Relaxed structures from a DFT study of interstitial O at the asymmetric 40.5° grain boundary (5 -14 3)/(-5 -13 6) (Σ23) in bcc Mo

They can include metastable forms and reference structures, such as a clean host or a free molecule. Learned potentials proposed many of the starting structures, and made any amorphous part.

The boundary with its guest (Mo286O2), relaxed in r2SCAN:
288
Lattice="10.4499 0 0.008 0.95 14.4074 0.0014 0.9014 4.0602 30.2935" pbc="T T T"
Mo 0.71 4.609 0.081
Mo 5.933 4.609 0.08
Mo 2.143 13.807 0.331
Mo 7.367 13.812 0.33
Mo 2.614 8.614 0.519
Mo 7.833 8.615 0.531
Mo 3.091 3.412 0.712
Mo 8.313 3.417 0.714
Mo 4.514 12.621 0.951
Mo 9.736 12.618 0.953
Mo 4.992 7.421 1.147
Mo 10.209 7.423 1.147
Mo 0.237 2.228 1.332
Mo 5.464 2.23 1.333
Mo 1.663 11.429 1.581
Mo 6.887 11.427 1.591
Mo 2.133 6.231 1.759
Mo 7.358 6.237 1.77
Mo 2.62 1.031 1.965
Mo 7.846 1.029 1.966
Mo 4.038 10.238 2.202
Mo 9.258 10.244 2.198
Mo 4.515 5.049 2.385
Mo 9.73 5.046 2.389
Mo 5.939 14.248 2.59
Mo 11.162 14.25 2.589
Mo 1.188 9.049 2.813
Mo 6.419 9.053 2.843
Mo 1.655 3.857 2.974
Mo 6.88 3.858 2.983
Mo 3.103 13.049 3.264
Mo 8.322 13.049 3.265
Mo 3.564 7.862 3.402
Mo 8.765 7.87 3.422
Mo 4.048 2.659 3.602
Mo 9.269 2.668 3.608
Mo 5.443 11.868 3.868
Mo 10.667 11.865 3.861
Mo 0.713 6.656 4.035
Mo 5.947 6.672 4.068
Mo 1.201 1.48 4.222
Mo 6.43 1.479 4.226
Mo 2.623 10.693 4.468
Mo 7.835 10.681 4.51
Mo 3.065 5.47 4.657
Mo 8.289 5.488 4.682
Mo 4.543 14.678 4.877
Mo 9.772 14.669 4.873
Mo 4.979 9.513 5.128
Mo 10.142 9.506 5.062
Mo 5.463 4.286 5.298
Mo 10.683 4.281 5.304
Mo 1.672 13.508 5.451
Mo 6.888 13.504 5.465
Mo 2.111 8.237 5.632
Mo 2.618 3.123 5.791
Mo 7.85 3.123 5.804
Mo 7.328 8.294 5.815
Mo 4.503 7.097 6.223
Mo 9.737 7.093 6.208
Mo 3.964 12.373 6.387
Mo 9.221 12.376 6.36
Mo 4.965 1.897 6.489
Mo 10.186 1.89 6.497
Mo 1.051 11.083 6.694
Mo 6.306 11.177 6.725
Mo 1.568 5.879 7.106
Mo 6.796 5.935 7.126
Mo 3.16 15.24 7.148
Mo 8.404 15.231 7.135
O 1.823 9.232 7.312
Mo 3.699 9.898 7.391
Mo 8.811 9.907 7.412
Mo 3.877 4.609 7.583
Mo 9.081 4.625 7.612
Mo 11.22 13.878 7.784
Mo 5.985 13.973 7.812
Mo 1.414 3.239 8.031
Mo 6.639 3.219 8.037
Mo 6.036 9.037 8.3
Mo 4.282 6.989 8.694
Mo 9.553 7.04 8.697
Mo 11.029 9.265 8.823
Mo 2.217 11.732 9
Mo 7.471 11.693 8.958
Mo 4.006 1.978 9.211
Mo 9.245 1.977 9.196
Mo 3.521 13.923 9.23
Mo 8.76 13.942 9.227
Mo 5.401 4.439 9.719
Mo 10.614 4.436 9.72
Mo 1.64 6.606 9.82
Mo 6.838 6.638 9.838
Mo 3.097 8.9 10.038
Mo 8.248 8.909 10.014
Mo 4.6 11.197 9.952
Mo 9.783 11.209 10.067
Mo 1.163 1.5 10.405
Mo 6.39 1.503 10.41
Mo 5.957 13.543 10.409
Mo 11.174 13.561 10.427
Mo 2.608 3.793 10.721
Mo 7.828 3.789 10.721
Mo 3.985 6.102 11.112
Mo 9.201 6.111 11.096
Mo 5.426 8.433 11.215
Mo 10.658 8.421 11.271
Mo 1.676 10.722 11.396
Mo 6.888 10.708 11.36
Mo 3.102 13.053 11.633
Mo 8.319 13.064 11.63
Mo 4.506 15.397 11.76
Mo 9.729 15.403 11.764
Mo 4.97 3.266 12.053
Mo 10.196 3.27 12.054
Mo 1.171 5.611 12.307
Mo 6.397 5.616 12.306
Mo 2.597 7.921 12.497
Mo 7.815 7.924 12.497
Mo 4.042 10.255 12.635
Mo 9.256 10.251 12.637
Mo 5.453 12.548 12.81
Mo 10.684 12.562 12.832
Mo 1.667 14.894 13.038
Mo 6.892 14.891 13.03
Mo 2.117 2.774 13.231
Mo 7.34 2.775 13.233
Mo 3.542 5.083 13.518
Mo 8.763 5.082 13.516
Mo 4.968 7.423 13.727
Mo 10.185 7.418 13.729
Mo 1.178 9.739 13.905
Mo 6.403 9.738 13.892
Mo 2.614 12.063 14.085
Mo 7.834 12.063 14.074
Mo 4.046 14.398 14.296
Mo 9.268 14.403 14.301
Mo 4.498 2.279 14.522
Mo 9.724 2.281 14.519
Mo 0.696 4.587 14.76
Mo 5.922 4.592 14.765
Mo 2.124 6.909 14.971
Mo 7.34 6.911 14.972
Mo 3.555 9.236 15.139
Mo 8.769 9.233 15.153
Mo 4.984 11.558 15.321
Mo 10.2 11.56 15.321
Mo 6.402 13.877 15.528
Mo 11.629 13.882 15.532
Mo 2.601 16.188 15.774
Mo 7.826 16.19 15.771
Mo 3.056 4.067 15.991
Mo 8.278 4.071 15.996
Mo 4.49 6.406 16.219
Mo 9.71 6.406 16.208
Mo 5.921 8.731 16.4
Mo 11.147 8.73 16.387
Mo 7.357 11.046 16.566
Mo 2.139 11.051 16.563
Mo 3.561 13.387 16.777
Mo 8.782 13.386 16.775
Mo 4.985 15.694 17.06
Mo 10.208 15.695 17.062
Mo 5.432 3.578 17.263
Mo 10.657 3.576 17.255
Mo 1.64 5.907 17.461
Mo 6.871 5.921 17.483
Mo 3.069 8.218 17.656
Mo 8.283 8.215 17.658
Mo 4.51 10.546 17.795
Mo 9.728 10.549 17.795
Mo 5.928 12.853 17.986
Mo 11.154 12.858 17.986
Mo 2.129 15.199 18.238
Mo 7.355 15.203 18.24
Mo 2.596 3.066 18.529
Mo 7.818 3.072 18.533
Mo 4.006 5.405 18.663
Mo 9.223 5.416 18.659
Mo 10.649 7.747 18.897
Mo 5.436 7.761 18.933
Mo 1.667 10.048 19.022
Mo 6.899 10.036 19.077
Mo 3.124 12.359 19.196
Mo 8.34 12.367 19.181
Mo 4.497 14.68 19.572
Mo 9.717 14.676 19.572
Mo 1.151 4.908 19.866
Mo 6.368 4.926 19.883
Mo 5.935 16.966 19.883
Mo 11.161 16.969 19.887
Mo 2.541 7.26 20.226
Mo 7.725 7.272 20.34
Mo 4.077 9.56 20.279
Mo 9.228 9.569 20.254
Mo 5.486 11.831 20.455
Mo 10.684 11.863 20.472
Mo 1.711 14.033 20.573
Mo 6.923 14.031 20.574
Mo 3.564 4.527 21.066
Mo 8.803 4.546 21.063
Mo 3.079 16.492 21.097
Mo 8.319 16.491 21.081
Mo 10.108 6.738 21.293
Mo 4.854 6.776 21.334
Mo 1.295 9.204 21.469
Mo 2.771 11.429 21.595
Mo 8.042 11.48 21.598
Mo 6.289 9.432 21.993
Mo 10.91 15.23 22.262
Mo 5.685 15.25 22.255
Mo 6.339 4.496 22.481
Mo 1.105 4.591 22.509
Mo 3.243 13.844 22.681
Mo 8.447 13.86 22.71
Mo 3.514 8.562 22.881
Mo 8.626 8.571 22.902
O 10.478 9.235 22.991
Mo 9.165 3.229 23.145
Mo 3.92 3.238 23.157
Mo 5.529 12.534 23.167
Mo 10.756 12.59 23.187
Mo 6.019 7.292 23.568
Mo 11.274 7.386 23.599
Mo 2.139 16.579 23.795
Mo 7.359 16.572 23.803
Mo 3.103 6.093 23.933
Mo 8.36 6.096 23.905
Mo 2.587 11.376 24.085
Mo 7.821 11.372 24.07
Mo 4.997 10.176 24.477
Mo 4.475 15.346 24.489
Mo 9.706 15.346 24.501
Mo 10.214 10.233 24.66
Mo 5.437 4.965 24.827
Mo 10.653 4.961 24.842
Mo 1.642 14.188 24.989
Mo 6.861 14.183 24.995
Mo 2.182 8.963 25.23
Mo 7.346 8.956 25.165
Mo 2.553 3.8 25.419
Mo 7.781 3.791 25.415
Mo 4.036 12.981 25.611
Mo 9.26 13 25.636
Mo 4.49 7.788 25.783
Mo 9.702 7.776 25.825
Mo 5.895 16.99 26.066
Mo 11.123 16.989 26.071
Mo 6.377 11.797 26.225
Mo 11.611 11.813 26.257
Mo 1.658 6.604 26.432
Mo 6.882 6.601 26.424
Mo 3.055 15.801 26.685
Mo 8.277 15.81 26.69
Mo 3.56 10.599 26.871
Mo 8.761 10.607 26.891
Mo 4.003 5.42 27.027
Mo 9.221 5.42 27.029
Mo 5.444 14.611 27.309
Mo 10.67 14.612 27.319
Mo 5.906 9.416 27.45
Mo 11.137 9.42 27.48
Mo 1.163 4.219 27.704
Mo 6.386 4.221 27.703
Mo 2.594 13.423 27.903
Mo 7.81 13.42 27.908
Mo 3.067 8.225 28.094
Mo 8.286 8.231 28.091
Mo 4.478 17.44 28.326
Mo 9.705 17.438 28.328
Mo 4.967 12.232 28.523
Mo 10.192 12.238 28.534
Mo 5.438 7.042 28.701
Mo 10.662 7.04 28.712
Mo 6.861 16.239 28.96
Mo 12.088 16.242 28.96
Mo 2.115 11.046 29.145
Mo 7.333 11.048 29.145
Mo 7.81 5.848 29.342
Mo 2.588 5.852 29.34
Mo 4.011 15.052 29.579
Mo 9.234 15.057 29.58
Mo 4.492 9.855 29.761
Mo 9.71 9.855 29.773
Mo 4.957 4.657 29.963
Mo 10.181 4.662 29.961
Mo 6.392 13.86 30.213
Mo 11.615 13.86 30.212

The boundary with its guests taken out again (Mo286), relaxed in r2SCAN:
286
Lattice="10.4499 0 0.0068 0.95 14.4074 0.0094 0.9444 4.0803 30.175" pbc="T T T"
Mo 0.706 4.615 0.066
Mo 5.931 4.615 0.066
Mo 2.142 13.808 0.333
Mo 7.367 13.808 0.333
Mo 2.612 8.611 0.535
Mo 7.838 8.611 0.535
Mo 3.087 3.419 0.696
Mo 8.312 3.419 0.697
Mo 4.512 12.612 0.96
Mo 9.737 12.612 0.96
Mo 4.989 7.424 1.156
Mo 10.214 7.424 1.156
Mo 0.236 2.234 1.319
Mo 5.461 2.234 1.319
Mo 1.662 11.42 1.598
Mo 6.887 11.42 1.598
Mo 2.136 6.237 1.76
Mo 7.361 6.237 1.76
Mo 2.62 1.028 1.953
Mo 7.845 1.028 1.953
Mo 4.032 10.235 2.221
Mo 9.257 10.235 2.221
Mo 4.513 5.057 2.376
Mo 9.738 5.057 2.376
Mo 5.937 14.244 2.582
Mo 11.162 14.244 2.583
Mo 1.191 9.049 2.856
Mo 6.416 9.049 2.857
Mo 1.658 3.862 2.957
Mo 6.883 3.862 2.957
Mo 3.098 13.04 3.265
Mo 8.323 13.04 3.265
Mo 3.551 7.869 3.439
Mo 8.776 7.869 3.44
Mo 4.049 2.666 3.583
Mo 9.274 2.666 3.583
Mo 5.436 11.86 3.873
Mo 10.661 11.86 3.873
Mo 0.726 6.667 4.058
Mo 5.951 6.667 4.058
Mo 1.204 1.476 4.202
Mo 6.429 1.475 4.202
Mo 2.61 10.675 4.518
Mo 7.835 10.675 4.518
Mo 3.066 5.48 4.657
Mo 8.291 5.48 4.657
Mo 4.546 14.67 4.857
Mo 9.771 14.67 4.857
Mo 4.976 9.508 5.127
Mo 10.2 9.509 5.127
Mo 5.469 4.285 5.272
Mo 10.694 4.285 5.272
Mo 6.889 13.495 5.45
Mo 1.664 13.496 5.45
Mo 2.621 3.119 5.765
Mo 7.845 3.119 5.765
Mo 2.12 8.281 5.807
Mo 7.344 8.281 5.808
Mo 4.533 7.099 6.208
Mo 9.758 7.098 6.208
Mo 3.971 12.38 6.369
Mo 9.195 12.38 6.37
Mo 4.97 1.893 6.46
Mo 10.195 1.893 6.459
Mo 1.045 11.132 6.737
Mo 6.269 11.132 6.737
Mo 1.592 5.917 7.118
Mo 6.817 5.916 7.117
Mo 3.182 15.236 7.11
Mo 8.406 15.237 7.111
Mo 3.573 9.868 7.375
Mo 8.799 9.869 7.375
Mo 3.898 4.587 7.536
Mo 9.124 4.588 7.536
Mo 6.001 13.965 7.78
Mo 11.226 13.967 7.78
Mo 1.422 3.218 8.012
Mo 6.648 3.218 8.013
Mo 0.782 9.012 8.25
Mo 6.007 9.011 8.255
Mo 4.194 6.964 8.643
Mo 9.419 6.965 8.642
Mo 2.264 11.706 8.921
Mo 7.491 11.706 8.921
Mo 4.028 1.993 9.174
Mo 9.252 1.994 9.174
Mo 3.56 13.948 9.194
Mo 8.786 13.948 9.194
Mo 5.409 4.465 9.677
Mo 10.634 4.465 9.678
Mo 1.594 6.682 9.804
Mo 6.818 6.681 9.804
Mo 3.098 8.931 9.924
Mo 8.322 8.93 9.923
Mo 4.638 11.202 9.877
Mo 9.862 11.201 9.879
Mo 1.184 1.521 10.369
Mo 6.409 1.521 10.37
Mo 5.985 13.558 10.367
Mo 11.21 13.558 10.367
Mo 2.62 3.823 10.671
Mo 7.845 3.823 10.672
Mo 3.989 6.136 11.075
Mo 9.214 6.136 11.075
Mo 5.454 8.457 11.153
Mo 10.679 8.457 11.154
Mo 1.702 10.719 11.295
Mo 6.926 10.719 11.294
Mo 3.127 13.063 11.57
Mo 8.352 13.064 11.571
Mo 4.525 15.421 11.713
Mo 9.75 15.421 11.713
Mo 4.987 3.294 12.005
Mo 10.212 3.294 12.005
Mo 1.187 5.639 12.264
Mo 6.412 5.639 12.264
Mo 2.612 7.951 12.438
Mo 7.837 7.951 12.437
Mo 4.067 10.265 12.556
Mo 9.292 10.265 12.556
Mo 5.483 12.563 12.746
Mo 10.708 12.563 12.746
Mo 1.685 14.91 12.973
Mo 6.91 14.91 12.974
Mo 2.134 2.798 13.18
Mo 7.359 2.798 13.18
Mo 3.557 5.109 13.472
Mo 8.782 5.109 13.472
Mo 4.983 7.448 13.672
Mo 10.207 7.448 13.672
Mo 1.199 9.756 13.83
Mo 6.424 9.756 13.83
Mo 2.635 12.072 14.005
Mo 7.86 12.072 14.005
Mo 4.065 14.414 14.231
Mo 9.29 14.414 14.231
Mo 4.518 2.3 14.464
Mo 9.743 2.3 14.463
Mo 0.715 4.615 14.713
Mo 5.94 4.615 14.713
Mo 2.139 6.937 14.92
Mo 7.364 6.937 14.92
Mo 3.57 9.253 15.086
Mo 8.794 9.253 15.086
Mo 5 11.569 15.252
Mo 10.225 11.569 15.252
Mo 6.424 13.891 15.459
Mo 11.649 13.891 15.459
Mo 2.621 16.206 15.709
Mo 7.846 16.206 15.708
Mo 3.074 4.092 15.941
Mo 8.298 4.092 15.941
Mo 4.504 6.434 16.167
Mo 9.729 6.434 16.167
Mo 5.94 8.75 16.342
Mo 11.165 8.75 16.342
Mo 2.156 11.059 16.5
Mo 7.381 11.058 16.5
Mo 3.582 13.397 16.7
Mo 8.806 13.397 16.7
Mo 5.005 15.708 16.992
Mo 10.23 15.709 16.992
Mo 5.453 3.596 17.198
Mo 10.679 3.596 17.198
Mo 1.656 5.943 17.426
Mo 6.881 5.943 17.426
Mo 3.072 8.241 17.616
Mo 8.297 8.241 17.616
Mo 4.527 10.555 17.734
Mo 9.752 10.555 17.734
Mo 5.952 12.867 17.908
Mo 11.177 12.868 17.908
Mo 2.152 15.212 18.167
Mo 7.377 15.212 18.167
Mo 2.614 3.085 18.459
Mo 7.839 3.085 18.459
Mo 4.012 5.442 18.601
Mo 9.237 5.443 18.602
Mo 5.438 7.787 18.878
Mo 10.662 7.787 18.877
Mo 1.685 10.049 19.018
Mo 6.91 10.049 19.018
Mo 3.15 12.37 19.097
Mo 8.375 12.371 19.097
Mo 4.519 14.683 19.5
Mo 9.744 14.683 19.501
Mo 1.154 4.948 19.805
Mo 6.379 4.948 19.805
Mo 5.955 16.985 19.802
Mo 11.18 16.985 19.803
Mo 4.042 9.576 20.249
Mo 9.266 9.575 20.248
Mo 2.502 7.305 20.293
Mo 7.726 7.304 20.295
Mo 5.546 11.826 20.367
Mo 10.77 11.824 20.368
Mo 1.729 14.041 20.494
Mo 6.955 14.041 20.495
Mo 3.578 4.558 20.978
Mo 8.804 4.558 20.978
Mo 3.112 16.512 20.998
Mo 8.336 16.513 20.998
Mo 4.873 6.8 21.251
Mo 10.1 6.8 21.251
Mo 2.945 11.541 21.53
Mo 8.17 11.542 21.529
Mo 1.132 9.494 21.915
Mo 6.357 9.495 21.917
Mo 5.716 15.288 22.159
Mo 10.942 15.288 22.16
Mo 1.137 4.539 22.392
Mo 6.363 4.542 22.392
Mo 3.24 13.918 22.636
Mo 8.466 13.919 22.636
Mo 3.565 8.637 22.797
Mo 8.79 8.638 22.797
Mo 3.958 3.27 23.061
Mo 9.182 3.27 23.062
Mo 5.547 12.59 23.055
Mo 10.772 12.589 23.054
Mo 6.095 7.374 23.435
Mo 11.319 7.374 23.435
Mo 2.169 16.613 23.713
Mo 7.394 16.614 23.712
Mo 3.168 6.126 23.802
Mo 8.393 6.126 23.802
Mo 2.606 11.408 23.964
Mo 7.831 11.408 23.964
Mo 5.019 10.225 24.364
Mo 10.244 10.225 24.365
Mo 4.519 15.387 24.407
Mo 9.743 15.387 24.407
Mo 5.474 5.011 24.722
Mo 10.699 5.011 24.722
Mo 1.67 14.221 24.9
Mo 6.895 14.221 24.9
Mo 2.164 8.997 25.044
Mo 7.388 8.998 25.045
Mo 2.593 3.836 25.315
Mo 7.818 3.836 25.315
Mo 4.073 13.026 25.514
Mo 9.298 13.026 25.515
Mo 4.529 7.831 25.654
Mo 9.754 7.831 25.654
Mo 5.935 17.031 25.97
Mo 11.16 17.031 25.97
Mo 6.413 11.839 26.114
Mo 11.638 11.839 26.114
Mo 1.703 6.646 26.298
Mo 6.928 6.646 26.299
Mo 3.09 15.84 26.589
Mo 8.315 15.84 26.589
Mo 3.588 10.637 26.732
Mo 8.812 10.637 26.732
Mo 4.041 5.466 26.907
Mo 9.266 5.466 26.907
Mo 5.481 14.644 27.215
Mo 10.706 14.644 27.215
Mo 5.948 9.457 27.315
Mo 11.173 9.457 27.315
Mo 1.202 4.262 27.589
Mo 6.427 4.262 27.59
Mo 2.626 13.45 27.796
Mo 7.851 13.45 27.796
Mo 3.107 8.271 27.951
Mo 8.332 8.271 27.951
Mo 4.519 17.478 28.219
Mo 9.744 17.478 28.219
Mo 5.003 12.269 28.412
Mo 10.228 12.269 28.412
Mo 5.477 7.086 28.574
Mo 10.702 7.086 28.574
Mo 6.902 16.272 28.853
Mo 12.127 16.272 28.853
Mo 2.15 11.083 29.016
Mo 7.375 11.082 29.016
Mo 2.627 5.894 29.212
Mo 7.852 5.894 29.212
Mo 4.052 15.087 29.475
Mo 9.277 15.087 29.476
Mo 4.526 9.895 29.637
Mo 9.752 9.895 29.637
Mo 4.997 4.698 29.839
Mo 10.222 4.698 29.839
Mo 6.433 13.891 30.106
Mo 11.658 13.891 30.106
